Relaxed surfaces of RuAsS (P21/c)

Miller indices refer to the conventional cell with roughly a = 5.9 Å, b = 5.9 Å, c = 6.0 Å, beta = 111.1°. A slab's termination, or an adsorbate's site, needn't be the most stable one. Unless it was free, the lattice is the bulk crystal's, which may come from another functional.

A (100) slab (8 As, 8 Ru and 8 S atoms), relaxed in r2SCAN:
24
Lattice="5.9107 0 0 0 5.9693 0 0 0 23.7323" pbc="T T F"
S 2.22 1.583 7.363
S 0.735 4.567 7.363
Ru 0.098 2.391 7.956
Ru 2.857 5.376 7.956
As 5.113 0.179 8.07
As 3.753 3.164 8.07
As 0.784 2.969 10.065
As 2.171 5.954 10.065
Ru 5.885 0.769 10.657
Ru 2.981 3.754 10.657
S 3.704 1.548 10.991
S 5.162 4.532 10.991
S 0.749 1.437 12.741
S 2.207 4.422 12.741
Ru 2.93 2.215 13.075
Ru 0.025 5.2 13.075
As 3.739 0.016 13.667
As 5.127 3 13.667
As 2.158 2.805 15.662
As 0.798 5.79 15.662
Ru 3.054 0.593 15.776
Ru 5.812 3.578 15.776
S 5.175 1.402 16.369
S 3.691 4.387 16.369

A (001) slab (8 As, 8 Ru and 8 S atoms), relaxed in r2SCAN:
24
Lattice="5.9107 0 0 0 5.924 0 0 0 24.1253" pbc="T T F"
As 5.107 3.022 7.45
S 3.637 5.845 7.51
Ru 2.97 2.069 7.936
S 0.736 1.397 8.225
Ru 5.794 5.125 8.228
As 2.148 4.304 8.357
As 3.743 1.794 10.105
S 5.181 4.624 10.303
Ru 0.036 0.859 10.459
Ru 2.993 3.996 10.915
S 2.205 0.243 11.064
As 0.754 3.073 11.323
As 5.157 0.697 12.802
S 3.706 3.527 13.061
Ru 2.918 5.699 13.211
Ru 5.875 2.911 13.667
S 0.73 5.071 13.822
As 2.168 1.976 14.02
As 3.763 5.391 15.768
S 5.175 2.373 15.9
Ru 0.116 4.569 15.897
Ru 2.94 1.702 16.189
S 2.274 3.849 16.615
As 0.804 0.749 16.675

A (010) slab (8 As, 8 Ru and 8 S atoms), relaxed in r2SCAN:
24
Lattice="5.924 0 0 -2.1536 5.5673 0 0 0 24.7765" pbc="T T F"
S 0.332 1.795 7.218
As 1.885 4.863 7.215
Ru 4.102 1.63 8.107
Ru -0.232 3.865 8.052
As 1.828 0.712 8.667
S 3.492 3.816 8.68
S 4.582 1.015 10.151
As 0.713 3.502 10.179
Ru 0.831 1.138 10.941
Ru 2.91 4.441 10.891
As 3.028 2.078 11.659
S -0.847 4.547 11.661
S 0.23 1.764 13.116
As 1.951 4.862 13.117
Ru -0.245 3.922 13.835
Ru 3.987 1.658 13.886
As 1.79 0.719 14.598
S 3.505 3.799 14.625
S 4.569 1.032 16.097
As 0.751 3.495 16.109
Ru 0.844 1.081 16.725
Ru 3.025 4.414 16.67
As 2.961 2.079 17.562
S -0.745 4.579 17.558

A (11-1) slab (12 As, 12 Ru and 12 S atoms), relaxed in r2SCAN with the first 12 atoms held:
36
Lattice="6.7239 0 0 -3.3219 7.6809 0 0 0 25.0338" pbc="T T F"
As 0.102 7.382 10.985
S 3.295 7.182 11.226
S 0.107 5.047 11.465
As 3.3 4.848 11.707
S 5.13 2.354 12.417
As 1.599 2.153 12.658
Ru 3.613 0.771 13.206
Ru -1.41 4.563 13.167
Ru 6.433 0.646 13.26
Ru 1.41 4.534 13.3
As -1.599 6.944 13.809
S 1.594 6.743 14.049
As 0.597 2.756 7.236
S 2.954 2.546 7.433
S 0.132 0.506 7.644
As 3.3 0.285 7.924
S 1.837 5.483 8.611
As -1.704 5.224 9.032
Ru 5.347 0.015 9.389
Ru 0.327 3.883 9.414
Ru 3.117 3.782 9.514
Ru -1.915 7.574 9.518
As 5.128 2.388 9.981
S 1.598 2.177 10.311
As 3.417 4.203 14.745
S -0.09 4.083 14.983
As -0.102 1.694 15.444
S 3.444 1.828 15.356
S -1.628 6.893 16.17
As 1.65 6.679 16.496
Ru 1.804 1.471 16.815
Ru -0.317 5.157 16.915
Ru 3.654 5.224 16.884
Ru 4.889 1.421 16.979
As 1.716 3.796 17.409
S 4.969 3.547 17.77
